Relaxed surfaces of BaRhCu (Imma)

Miller indices refer to the conventional cell with roughly a = 5.5 Å, b = 5.6 Å, c = 7.8 Å. A slab's termination, or an adsorbate's site, needn't be the most stable one. Unless it was free, the lattice is the bulk crystal's, which may come from another functional.

A (011) slab (16 Ba, 16 Cu and 16 Rh atoms), relaxed in r2SCAN+rVV10 with the first 26 atoms held:
48
Lattice="5.4536 0 0 0 9.4004 0 0 0 33.9398" pbc="T T F"
Rh 2.727 1.235 12.435
Rh 0 5.935 12.435
Ba 2.727 4.305 12.985
Ba 0 9.006 12.985
Cu 1.363 1.853 14.702
Cu 4.09 1.853 14.702
Rh 0 4.203 14.702
Cu 1.363 6.553 14.702
Cu 4.09 6.553 14.702
Rh 2.727 8.903 14.702
Ba 2.727 4.101 16.42
Ba 0 8.801 16.42
Rh 0 2.471 16.97
Rh 2.727 7.171 16.97
Ba 2.727 0.84 17.52
Ba 0 5.541 17.52
Rh 0 0.738 19.237
Cu 1.363 3.088 19.237
Cu 4.09 3.088 19.237
Rh 2.727 5.438 19.237
Cu 1.363 7.788 19.237
Cu 4.09 7.788 19.237
Ba 2.727 0.636 20.955
Ba 0 5.336 20.955
Rh 2.727 3.706 21.505
Rh 0 8.406 21.505
Ba 2.727 7.541 7.902
Ba 0 2.323 7.972
Rh 0 8.629 8.885
Cu 1.532 4.774 9.46
Cu 3.922 4.774 9.46
Rh 0 6.503 10.014
Rh 2.727 2.706 10.068
Cu 1.512 0.556 10.192
Cu 3.941 0.556 10.192
Ba 2.727 7.398 11.574
Ba 0 2.93 11.685
Ba 2.727 6.711 22.255
Ba 0 2.243 22.366
Cu 1.214 9.086 23.748
Cu 4.239 9.086 23.748
Rh 2.727 3.139 23.926
Rh 0 6.935 23.871
Cu 1.195 4.867 24.48
Cu 4.259 4.867 24.48
Rh 2.727 1.012 25.055
Ba 0 2.1 26.038
Ba 2.727 7.318 25.967

A (112) slab (20 Ba, 20 Cu and 20 Rh atoms), relaxed in r2SCAN+rVV10 with the first 16 atoms held:
60
Lattice="9.4346 0 0 3.4751 9.0881 0 0 0 29.3574" pbc="T T F"
Cu 1.76 4.2 13.323
Rh 6.478 4.2 13.323
Rh 3.498 8.744 13.323
Cu 8.215 8.744 13.323
Ba 2.438 1.29 14.699
Rh 5.615 1.842 14.679
Ba 8.791 2.395 14.659
Cu 4.125 4.114 14.679
Ba 8.893 5.834 14.699
Rh 2.635 6.386 14.679
Ba 5.811 6.939 14.659
Cu 10.579 8.659 14.679
Rh 1.772 4.029 16.034
Cu 6.489 4.029 16.034
Cu 3.509 8.573 16.034
Rh 8.227 8.573 16.034
Ba 7.365 1.993 7.267
Rh 8.841 0.303 8.433
Ba 5.627 7.114 8.72
Rh 5.635 3.533 8.79
Cu 4.933 1.184 8.933
Ba 1.817 1.937 8.963
Ba 9.186 5.623 8.979
Cu 3.526 4.66 9.123
Cu 10.084 8.558 9.152
Rh 2.668 6.952 9.468
Rh 8.022 8.568 10.609
Rh 11.077 4.376 10.736
Cu 6.719 4.464 10.728
Cu 3.734 8.873 10.76
Ba 7.397 1.585 11.385
Ba 4.103 2.463 11.754
Rh 7.346 6.515 11.938
Cu 5.864 8.769 11.926
Rh 0.965 2.008 11.994
Cu 8.864 4.276 11.981
Ba 4.218 5.934 11.956
Ba 10.511 7.168 11.981
Ba 7.173 1.061 17.377
Rh 0.903 1.714 17.419
Ba 4.031 2.295 17.402
Cu 8.82 3.953 17.377
Rh 7.285 6.221 17.363
Cu 5.861 8.548 17.431
Ba 4.147 5.766 17.603
Ba 10.286 6.644 17.972
Cu 1.531 3.765 18.63
Rh 6.607 3.852 18.621
Cu 7.991 8.444 18.598
Rh 3.702 8.749 18.749
Rh 5.582 1.277 19.89
Cu 4.723 3.568 20.234
Cu 11.075 8.759 20.206
Ba 8.498 2.606 20.378
Ba 6.433 6.292 20.394
Cu 3.316 7.045 20.424
Ba 2.623 1.115 20.638
Rh 2.614 4.696 20.568
Rh 8.843 7.926 20.925
Ba 10.319 6.236 22.09

A (112) slab (28 Ba, 28 Cu and 28 Rh atoms), relaxed in r2SCAN+rVV10 with the first 16 atoms held:
84
Lattice="9.4346 0 0 3.4751 9.0881 0 0 0 34.7804" pbc="T T F"
Rh 1.772 4.029 16.034
Cu 6.489 4.029 16.034
Cu 3.509 8.573 16.034
Rh 8.227 8.573 16.034
Ba 7.167 1.118 17.41
Rh 0.909 1.671 17.39
Ba 4.085 2.223 17.37
Cu 8.853 3.943 17.39
Ba 4.187 5.662 17.41
Rh 7.363 6.215 17.39
Ba 10.54 6.767 17.37
Cu 5.874 8.487 17.39
Cu 1.783 3.857 18.746
Rh 6.5 3.857 18.746
Rh 3.521 8.401 18.746
Cu 8.238 8.401 18.746
Ba 7.386 1.839 7.142
Rh 8.88 0.229 8.442
Ba 5.655 7.036 8.702
Rh 5.726 3.504 8.825
Cu 4.993 1.151 8.906
Ba 1.86 1.865 8.954
Ba 9.209 5.512 8.982
Cu 3.571 4.58 9.14
Cu 10.1 8.464 9.1
Rh 2.695 6.878 9.487
Rh 8.041 8.51 10.563
Rh 1.689 4.331 10.779
Cu 6.745 4.443 10.79
Cu 3.773 8.802 10.786
Ba 7.462 1.569 11.196
Ba 4.158 2.418 11.714
Cu 5.906 8.73 11.921
Rh 1.012 1.955 11.979
Cu 8.9 4.253 12.002
Ba 4.25 5.896 11.976
Rh 7.38 6.492 11.97
Ba 10.532 7.136 11.971
Cu 8.248 8.728 13.263
Rh 6.493 4.135 13.399
Cu 1.821 4.151 13.371
Rh 3.499 8.698 13.398
Ba 8.7 2.293 14.518
Rh 5.62 1.811 14.561
Cu 4.141 4.068 14.65
Cu 10.559 8.663 14.635
Ba 2.455 1.3 14.665
Ba 8.914 5.786 14.72
Rh 2.662 6.362 14.698
Ba 5.829 6.944 14.672
Ba 2.443 0.942 20.109
Rh 5.61 1.524 20.082
Ba 8.793 2.099 20.06
Cu 4.131 3.817 20.131
Ba 5.817 6.585 20.116
Cu 10.623 8.31 20.146
Rh 2.652 6.074 20.219
Ba 9.007 5.592 20.263
Cu 6.451 3.734 21.409
Rh 1.779 3.75 21.381
Rh 8.248 8.276 21.383
Cu 3.499 8.245 21.518
Ba 7.174 0.75 22.809
Rh 0.892 1.393 22.81
Ba 4.022 1.989 22.804
Cu 8.807 3.633 22.778
Rh 7.26 5.93 22.802
Cu 5.841 8.243 22.86
Ba 4.114 5.467 23.066
Ba 10.245 6.316 23.585
Cu 1.527 3.442 23.991
Rh 6.583 3.555 24.001
Cu 7.974 8.171 23.994
Rh 3.706 8.463 24.218
Rh 5.577 1.008 25.293
Cu 4.701 3.305 25.641
Cu 11.082 8.509 25.681
Ba 8.497 2.373 25.799
Ba 6.412 6.02 25.827
Cu 3.279 6.735 25.874
Rh 2.546 4.381 25.955
Ba 2.617 0.849 26.078
Rh 8.826 7.656 26.338
Ba 10.321 6.046 27.638

A (031) slab (24 Ba, 24 Cu and 24 Rh atoms), relaxed in r2SCAN+rVV10 with the first 26 atoms held:
72
Lattice="10.9072 0 0 2.7268 11.5621 0 0 0 26.8612" pbc="T T F"
Rh 2.727 2.211 11.587
Rh 8.18 2.211 11.587
Ba 5.454 8.87 11.811
Ba 10.907 8.87 11.811
Cu 1.363 0.049 12.509
Cu 4.09 0.049 12.509
Cu 6.817 0.049 12.509
Cu 9.544 0.049 12.509
Rh 5.454 5.83 12.509
Rh 10.907 5.83 12.509
Ba 5.454 2.79 13.207
Ba 10.907 2.79 13.207
Rh 2.727 9.449 13.431
Rh 8.18 9.449 13.431
Ba 2.727 4.546 13.654
Ba 8.18 4.546 13.654
Rh 2.727 1.506 14.352
Rh 8.18 1.506 14.352
Cu 4.09 7.288 14.352
Cu 6.817 7.288 14.352
Cu 9.544 7.288 14.352
Cu 12.271 7.288 14.352
Ba 5.454 10.029 15.05
Ba 10.907 10.029 15.05
Rh 5.454 5.126 15.274
Rh 10.907 5.126 15.274
Ba 3.287 5.492 7.809
Ba 7.917 5.728 7.952
Ba 10.9 3.129 8.214
Cu 11.718 8.049 8.533
Cu 4.75 8.24 8.57
Rh 2.721 9.487 8.624
Rh 8.332 2.994 9.058
Rh 2.674 3.186 9.11
Cu 9.435 8.54 9.095
Cu 7.017 8.668 9.107
Ba 11.327 11.439 9.213
Ba 5.026 11.517 9.292
Ba 5.468 1.598 9.649
Rh 10.695 6.24 9.788
Rh 5.656 6.328 9.809
Cu 6.814 4.241 10.707
Cu 4.23 4.316 10.733
Rh 8.218 10.203 10.744
Cu 1.255 4.334 10.792
Cu 9.556 4.255 10.819
Rh 2.725 10.245 10.961
Ba 2.71 7.07 11.052
Ba 8.183 7.003 11.424
Ba 10.905 0.334 15.437
Ba 5.471 0.267 15.809
Rh 8.182 8.654 15.9
Cu 9.532 3.082 16.042
Cu 3.95 3.021 16.128
Cu 6.925 3.002 16.069
Rh 2.689 8.695 16.117
Cu 1.366 3.095 16.154
Rh 2.524 1.009 17.053
Rh 8.393 1.097 17.074
Ba 2.713 5.738 17.212
Ba 5.881 7.381 17.569
Ba 10.487 7.46 17.648
Rh 5.506 4.15 17.751
Rh 10.755 4.343 17.804
Cu 3.89 10.23 17.754
Cu 12.38 10.358 17.767
Rh 8.186 9.412 18.237
Cu 6.157 10.659 18.291
Cu 10.097 10.849 18.328
Ba 8.187 4.208 18.648
Ba 11.171 1.609 18.909
Ba 4.894 1.845 19.052

A (001) slab (8 Ba, 8 Cu and 8 Rh atoms), relaxed in r2SCAN+rVV10:
24
Lattice="5.4536 0 0 0 5.7071 0 0 0 30.7393" pbc="T T F"
Cu 2.577 4.28 8.1
Ba 0.211 1.427 8.27
Rh 2.589 0.151 9.91
Rh 2.589 2.702 9.91
Ba 5.282 4.28 10.526
Cu 1.117 1.427 11.62
Cu 4.075 1.427 11.613
Ba 2.567 4.28 12.504
Rh 5.311 2.886 13.503
Rh 5.311 5.674 13.503
Ba 2.595 1.427 14.441
Cu 1.22 4.28 15.372
Cu 3.947 4.28 15.367
Ba 5.322 1.427 16.299
Rh 2.585 2.886 17.237
Rh 2.585 5.674 17.237
Ba 5.294 4.28 18.235
Cu 1.349 1.427 19.126
Cu 3.844 1.427 19.119
Ba 2.555 4.28 20.213
Rh 5.316 0.151 20.829
Rh 5.316 2.702 20.829
Ba 2.938 1.427 22.469
Cu 5.304 4.28 22.639
